Relaxed structures: P42/m PdS(110) on Fm-3m K2Pt(110)

2 cells of PdS(110) on 3 of K2Pt(110), with [1-10] along [1-1-2]; the film is strained by +0.7% and −1.9% in the plane and +0.8% along its normal. The learned potential PET-MAD placed the film on the substrate, for up to three pairs of terminations. DFT then relaxed up to 6 Å on each side of the interface, with the rest of the substrate held and the rest of the film rigid, and the same atoms of each slab alone.

The interface (54 K, 80 Pd, 27 Pt and 80 S atoms), relaxed in r2SCAN+rVV10:
241
Lattice="5.2999 7.4952 0 -10.5998 7.4952 0 0 0 60.48" pbc="T T F"
K -7.949 5.721 7.7
K -2.649 5.721 7.7
K 2.651 5.721 7.7
K -7.948 9.267 7.696
K -2.648 9.267 7.696
K 2.652 9.267 7.696
Pt -5.306 7.491 7.854
Pt -0.006 7.491 7.854
Pt 5.294 7.491 7.854
Pt -2.655 3.746 10.276
Pt 2.645 3.746 10.276
Pt -2.655 11.241 10.276
K -0.002 1.88 10.375
K -5.3 5.613 10.38
K 0.001 5.613 10.38
K -5.302 9.375 10.375
K -0.002 9.375 10.375
K -5.299 13.108 10.38
Pt 0 0 12.987
K -2.65 1.874 12.987
K -7.95 5.621 12.987
K -2.65 5.621 12.987
K 2.65 5.621 12.987
Pt -5.3 7.495 12.987
Pt 0 7.495 12.987
K -7.95 9.369 12.987
K -2.65 9.369 12.987
K 0 1.874 15.637
Pt -2.65 3.748 15.637
Pt 2.65 3.748 15.637
K -5.3 5.621 15.637
K 0 5.621 15.637
K -5.3 9.369 15.637
K 0 9.369 15.637
Pt -2.65 11.243 15.637
K -5.3 13.117 15.637
Pt 0 0 18.287
K -2.65 1.874 18.287
K -7.95 5.621 18.287
K -2.65 5.621 18.287
K 2.65 5.621 18.287
Pt -5.3 7.495 18.287
Pt 0 7.495 18.287
K -7.95 9.369 18.287
K -2.65 9.369 18.287
K 0 1.874 20.937
Pt -2.65 3.748 20.937
Pt 2.65 3.748 20.937
K -5.3 5.621 20.937
K 0 5.621 20.937
K -5.3 9.369 20.937
K 0 9.369 20.937
Pt -2.65 11.243 20.937
K -5.3 13.117 20.937
Pt 0 0 23.587
K -2.65 1.874 23.587
K -7.95 5.621 23.587
K -2.65 5.621 23.587
K 2.65 5.621 23.587
Pt -5.3 7.495 23.587
Pt 0 7.495 23.587
K -7.95 9.369 23.587
K -2.65 9.369 23.587
K 0.077 9.623 25.836
K -5.307 5.39 25.898
K -5.456 12.858 25.854
Pt -2.587 3.881 26.049
K 0.336 5.41 26.285
Pt -7.785 10.988 26.36
Pt -2.71 11.561 26.433
K -5.017 9.525 26.886
K -0.176 2.184 27.047
K -2.447 6.946 27.097
K -7.835 7.784 27.122
Pt 0.231 7.848 28.216
Pt -5.025 6.261 28.881
K -3.281 2.682 28.968
K 2.843 6.281 29.021
K -1.605 10.35 29.298
S -5.967 8.079 29.635
S -0.493 3.983 29.686
S -9.04 9.182 29.713
K -4.011 13.062 29.767
S -3.099 5.817 29.877
Pd -6.223 10.367 30.028
Pd -0.792 6.348 30.128
Pt -0.529 1.383 30.647
Pd 1.559 3.969 30.785
Pd -3.769 7.951 30.802
Pd -7.701 7.912 31.175
Pd -2.267 4.191 31.327
S -4.248 10.161 31.438
S 1.064 6.2 31.523
S -1.514 8.068 31.613
S -6.844 11.927 31.558
Pd 2.484 7.975 32.148
Pd -5.746 13.991 32.217
Pd -0.277 9.911 32.304
Pd -2.698 11.655 32.25
S -1.573 2.381 32.601
S -6.873 6.207 32.584
S -4.161 4.207 32.672
S -9.386 7.95 32.757
Pd -6.055 10.156 33.023
Pd -0.774 6.291 33.07
Pd 0.619 2.588 33.398
Pd -4.709 6.356 33.368
Pd -2.853 3.322 34.406
S 0.216 4.671 34.432
Pd 2.472 5.238 34.424
S -2.631 6.664 34.437
Pd -8.109 7.073 34.437
S -5.106 8.454 34.377
Pd -2.845 8.976 34.42
S -7.902 10.431 34.436
S 2.264 7.541 34.474
S -3.011 11.272 34.526
S -5.882 13.29 34.476
S -0.613 9.542 34.557
Pd 4.351 7.868 35.512
Pd -0.948 11.618 35.561
Pd 0.429 7.935 35.769
Pd -4.871 11.683 35.769
S -1.597 2.491 36.219
S -4.03 4.212 36.218
S -6.897 6.238 36.219
S -9.33 7.959 36.218
Pd -0.164 4.282 36.742
Pd -2.813 6.155 36.742
Pd -5.464 8.029 36.742
Pd -8.113 9.903 36.742
S 1.053 6.227 37.261
S -1.383 7.949 37.263
S -4.247 9.975 37.261
S -6.683 11.697 37.263
Pd -3.411 2.505 37.714
Pd -8.711 6.252 37.714
Pd 3.252 6.299 38.01
Pd -2.048 10.046 38.01
Pd -0.167 1.472 39.04
S -0.362 3.785 39.033
Pd -5.466 5.22 39.04
S -3.224 5.807 39.034
Pd -0.164 7.093 39.038
S -5.662 7.532 39.033
S 2.891 8.38 39.046
S -8.524 9.555 39.034
S 0.033 10.406 39.046
Pd -5.464 10.84 39.038
S -2.408 12.127 39.046
S -5.267 14.154 39.046
Pd 1.719 4.141 40.07
Pd -3.581 7.889 40.07
Pd -2.221 4.188 40.364
Pd -7.521 7.935 40.364
S 1.053 6.238 40.814
S -1.38 7.959 40.813
S -4.247 9.986 40.814
S -6.68 11.707 40.813
Pd 2.486 8.029 41.337
Pd -0.163 9.903 41.337
Pd -2.814 11.777 41.337
Pd -5.463 13.65 41.337
S -1.597 2.48 41.856
S -4.033 4.202 41.858
S -6.897 6.227 41.856
S -9.333 7.949 41.858
Pd -0.761 6.252 42.31
Pd -6.061 10 42.31
Pd 0.602 2.551 42.605
Pd -4.698 6.299 42.605
Pd -2.814 3.345 43.633
S 0.242 4.632 43.641
Pd 2.483 5.22 43.636
S -2.617 6.659 43.642
Pd -8.114 7.093 43.633
S 2.288 7.532 43.628
S -5.059 8.38 43.641
Pd -2.817 8.968 43.636
S -0.574 9.555 43.629
S -7.917 10.406 43.642
S -3.012 11.28 43.628
S -5.874 13.302 43.629
Pd 4.369 7.889 44.665
Pd -0.931 11.636 44.665
Pd 0.429 7.935 44.959
Pd -4.871 11.683 44.959
S -1.597 2.491 45.409
S -4.03 4.212 45.409
S -6.897 6.238 45.409
S -9.33 7.959 45.409
Pd -0.164 4.282 45.933
Pd -2.813 6.155 45.932
Pd -5.464 8.029 45.933
Pd -8.113 9.903 45.932
S 1.053 6.227 46.452
S -1.383 7.949 46.453
S -4.247 9.975 46.452
S -6.683 11.697 46.453
Pd -3.411 2.505 46.905
Pd -8.711 6.252 46.905
Pd 3.252 6.299 47.2
Pd -2.048 10.046 47.2
Pd -0.152 1.494 48.24
S -0.39 3.797 48.234
Pd -5.452 5.242 48.24
S -3.203 5.787 48.234
Pd -0.167 7.084 48.236
S -5.69 7.544 48.234
S 2.923 8.408 48.181
S -8.503 9.535 48.234
S 0.046 10.448 48.179
Pd -5.467 10.832 48.236
S -2.377 12.156 48.181
S -5.254 14.196 48.179
Pd 1.739 4.172 49.135
Pd -3.561 7.92 49.135
Pd -2.221 4.19 49.657
Pd -7.521 7.938 49.657
S 1.18 6.274 50.04
S -1.389 8.091 50.026
S -4.12 10.021 50.04
S -6.689 11.838 50.026
Pd 2.615 8.061 50.424
Pd -0.178 10.036 50.42
Pd -2.685 11.808 50.424
Pd -5.478 13.783 50.42
S -1.627 2.455 51.127
S -4.054 4.173 51.132
S -6.926 6.203 51.127
S -9.354 7.921 51.132
Pd -0.767 6.249 51.419
Pd -6.067 9.997 51.419
Pd 0.577 2.529 51.762
Pd 2.199 4.807 51.763
Pd -4.723 6.276 51.762
Pd -3.101 8.554 51.763
S 0.184 4.652 52.808
S -2.586 6.601 52.808
S -5.116 8.399 52.808
S -7.886 10.349 52.808

The strained slab of P42/m PdS(110) alone (80 Pd and 80 S atoms), relaxed in r2SCAN+rVV10:
160
Lattice="5.2999 7.4952 0 -10.5998 7.4952 0 0 0 38.4" pbc="T T F"
S -0.36 4.107 7.701
S -2.921 5.918 7.701
S -5.66 7.854 7.701
S -8.221 9.665 7.701
Pd -0.682 6.367 8.117
Pd -5.982 10.115 8.117
Pd 1.686 4.094 8.86
Pd -3.614 7.842 8.86
Pd -2.28 4.107 9.06
Pd -7.58 7.855 9.06
S 1.135 6.256 9.573
S -1.393 8.043 9.574
S -4.165 10.004 9.573
S -6.693 11.791 9.574
Pd 2.568 7.995 10.161
Pd -0.232 9.974 10.161
Pd -2.732 11.743 10.161
Pd -5.532 13.721 10.161
S -4.08 4.223 10.55
S -9.38 7.971 10.55
S -1.572 2.45 10.551
S -6.872 6.198 10.551
Pd -0.705 6.334 11.063
Pd -6.005 10.082 11.063
Pd 0.616 2.581 11.293
Pd -4.684 6.329 11.293
Pd -2.789 3.391 12.31
Pd -8.088 7.138 12.31
S 0.258 4.664 12.355
Pd 2.5 5.246 12.353
S -2.6 6.686 12.355
S 2.328 7.553 12.396
S -5.042 8.412 12.355
Pd -2.8 8.993 12.353
S -0.569 9.601 12.397
S -7.9 10.433 12.355
S -2.972 11.3 12.396
S -5.869 13.349 12.397
Pd 4.396 7.93 13.418
Pd -0.904 11.677 13.418
Pd 0.461 7.986 13.666
Pd -4.839 11.733 13.666
S -1.565 2.541 14.116
S -3.998 4.262 14.116
S -6.865 6.289 14.116
S -9.298 8.01 14.116
Pd -0.132 4.332 14.64
Pd -2.781 6.206 14.639
Pd -5.432 8.08 14.64
Pd -8.081 9.953 14.639
S 1.085 6.278 15.159
S -1.351 8 15.16
S -4.215 10.025 15.159
S -6.651 11.748 15.16
Pd -3.379 2.555 15.612
Pd -8.679 6.303 15.612
Pd 3.284 6.349 15.907
Pd -2.016 10.097 15.907
Pd -0.135 1.523 16.938
S -0.33 3.835 16.931
Pd -5.434 5.27 16.938
S -3.192 5.858 16.931
Pd -0.132 7.143 16.935
S -5.63 7.583 16.931
S 2.923 8.43 16.943
S -8.492 9.605 16.931
S 0.065 10.457 16.944
Pd -5.432 10.891 16.935
S -2.376 12.178 16.943
S -5.235 14.204 16.944
Pd 1.751 4.191 17.967
Pd -3.549 7.939 17.967
Pd -2.189 4.238 18.261
Pd -7.488 7.986 18.261
S 1.085 6.289 18.711
S -1.348 8.01 18.711
S -4.215 10.036 18.711
S -6.648 11.757 18.711
Pd 2.518 8.08 19.235
Pd -0.131 9.953 19.235
Pd -2.782 11.827 19.235
Pd -5.431 13.701 19.235
S -1.565 2.53 19.754
S -4.001 4.252 19.755
S -6.865 6.278 19.754
S -9.301 8 19.755
Pd -0.729 6.303 20.207
Pd -6.029 10.05 20.207
Pd 0.634 2.602 20.503
Pd -4.666 6.349 20.503
Pd -2.782 3.396 21.531
S 0.274 4.683 21.539
Pd 2.515 5.27 21.533
S -2.585 6.709 21.539
Pd -8.082 7.143 21.531
S 2.32 7.583 21.526
S -5.027 8.43 21.539
Pd -2.784 9.018 21.533
S -0.542 9.605 21.527
S -7.885 10.457 21.539
S -2.98 11.33 21.526
S -5.842 13.353 21.527
Pd 4.401 7.939 22.563
Pd -0.899 11.687 22.563
Pd 0.461 7.986 22.857
Pd -4.839 11.733 22.857
S -1.565 2.541 23.307
S -3.998 4.262 23.306
S -6.865 6.289 23.307
S -9.298 8.01 23.306
Pd -0.132 4.332 23.83
Pd -2.781 6.206 23.83
Pd -5.432 8.08 23.83
Pd -8.081 9.953 23.83
S 1.085 6.278 24.349
S -4.215 10.025 24.349
S -1.351 8 24.351
S -6.651 11.748 24.351
Pd -3.379 2.555 24.802
Pd -8.679 6.303 24.802
Pd 3.284 6.349 25.098
Pd -2.016 10.097 25.098
Pd -0.12 1.544 26.137
S -0.358 3.847 26.132
Pd -5.42 5.292 26.137
S -3.171 5.838 26.132
Pd -0.135 7.134 26.134
S -5.658 7.595 26.132
S 2.955 8.459 26.079
S -8.471 9.585 26.132
S 0.078 10.499 26.076
Pd -5.435 10.882 26.134
S -2.345 12.206 26.079
S -5.222 14.246 26.076
Pd 1.771 4.223 27.032
Pd -3.529 7.97 27.032
Pd -2.189 4.241 27.555
Pd -7.489 7.988 27.555
S 1.212 6.324 27.938
S -1.357 8.141 27.924
S -4.088 10.072 27.938
S -6.657 11.889 27.924
Pd 2.647 8.111 28.322
Pd -0.146 10.086 28.317
Pd -2.653 11.859 28.322
Pd -5.446 13.834 28.317
S -1.595 2.506 29.024
S -4.022 4.223 29.029
S -6.894 6.253 29.024
S -9.322 7.971 29.029
Pd -0.735 6.3 29.317
Pd -6.035 10.047 29.317
Pd 0.609 2.579 29.66
Pd 2.231 4.857 29.66
Pd -4.691 6.327 29.66
Pd -3.069 8.605 29.66
S 0.216 4.702 30.706
S -2.554 6.652 30.706
S -5.084 8.45 30.706
S -7.854 10.399 30.706
